Relaxed crystal structures

NiSe6Br2 (P-1), relaxed in r2SCAN+rVV10:
{"group": "P-1", "cell": {"a": 4.32, "b": 7.547, "c": 7.988, "alpha": 65.51, "beta": 86, "gamma": 80.37}, "sites": [["Ni", "1a", 0, 0, 0], ["Se", "2i", 0.0631, 0.5189, 0.759], ["Se", "2i", 0.1475, 0.7416, 0.2747], ["Se", "2i", 0.1882, 0.2142, 0.4885], ["Br", "2i", 0.3935, 0.8412, 0.8761]]}

Re3Se4Br (P-1), relaxed in r2SCAN+rVV10:
{"group": "P-1", "cell": {"a": 6.652, "b": 6.606, "c": 9.083, "alpha": 107.65, "beta": 101.47, "gamma": 85.96}, "sites": [["Re", "2i", 0.2551, 0.8942, 0.9649], ["Re", "2i", 0.0399, 0.2288, 0.9331], ["Re", "2i", 0.119, 0.1469, 0.2067], ["Se", "2i", 0.3939, 0.2786, 0.1012], ["Se", "2i", 0.898, 0.4666, 0.181], ["Se", "2i", 0.3181, 0.8164, 0.2257], ["Se", "2i", 0.8267, 0.0263, 0.2962], ["Br", "2i", 0.2808, 0.3438, 0.4825]]}

IrSeBr (Pnma), relaxed in r2SCAN+rVV10:
{"group": "Pnma", "cell": {"a": 11.733, "b": 3.605, "c": 5.98}, "sites": [["Ir", "4c", 0.1477, 0.25, 0.0734], ["Se", "4c", 0.7305, 0.25, 0.0492], ["Br", "4c", -0.0061, 0.25, 0.7589]]}

Pt4Se3Br2 (C2/c), relaxed in r2SCAN+rVV10:
{"group": "C2/c", "cell": {"a": 26.478, "b": 4.825, "c": 6.535, "beta": 98.4}, "sites": [["Se", "4e", 0, -0.0039, 0.25], ["Pt", "8f", 0.0514, 0.2493, 0.5282], ["Se", "8f", 0.1024, 0.4937, 0.3054], ["Pt", "8f", 0.1503, 0.7627, 0.5793], ["Br", "8f", 0.2043, -0.0189, 0.3525]]}

IrSeBr (R-3), relaxed in r2SCAN+rVV10:
{"group": "R-3", "cell": {"a": 6.288, "c": 34.357}, "sites": [["Ir", "6c", 0, 0, 0.3231], ["Ir", "6c", 0, 0, 0.4173], ["Ir", "6c", 0, 0, 0.0732], ["Se", "18f", 0.6382, 0.6739, 0.0398], ["Br", "18f", 0.6903, 0.0035, 0.121]]}

Ir5Se6Br3 (P1), relaxed in r2SCAN+rVV10:
{"group": "P1", "cell": {"a": 6.363, "b": 6.339, "c": 8.874, "alpha": 76.57, "beta": 95.63, "gamma": 119.82}, "sites": [["Ir", "1a", 0, 0, 0], ["Ir", "1a", 0.3333, 0.6771, 0.9647], ["Ir", "1a", 0.6637, 0.318, 0.0374], ["Ir", "1a", 0.3323, 0.5536, 0.3305], ["Ir", "1a", 0.6747, 0.4444, 0.6673], ["Se", "1a", 0.6376, 0.6298, 0.1439], ["Se", "1a", 0.3139, 0.9099, 0.1497], ["Se", "1a", 0.0332, 0.3066, 0.15], ["Se", "1a", 0.3656, 0.3689, 0.855], ["Se", "1a", 0.6814, 0.0852, 0.8536], ["Se", "1a", 0.9646, 0.6896, 0.8541], ["Br", "1a", 0.6658, 0.8166, 0.4948], ["Br", "1a", 0.3693, 0.1894, 0.4918], ["Br", "1a", 0.0464, 0.4918, 0.5414]]}
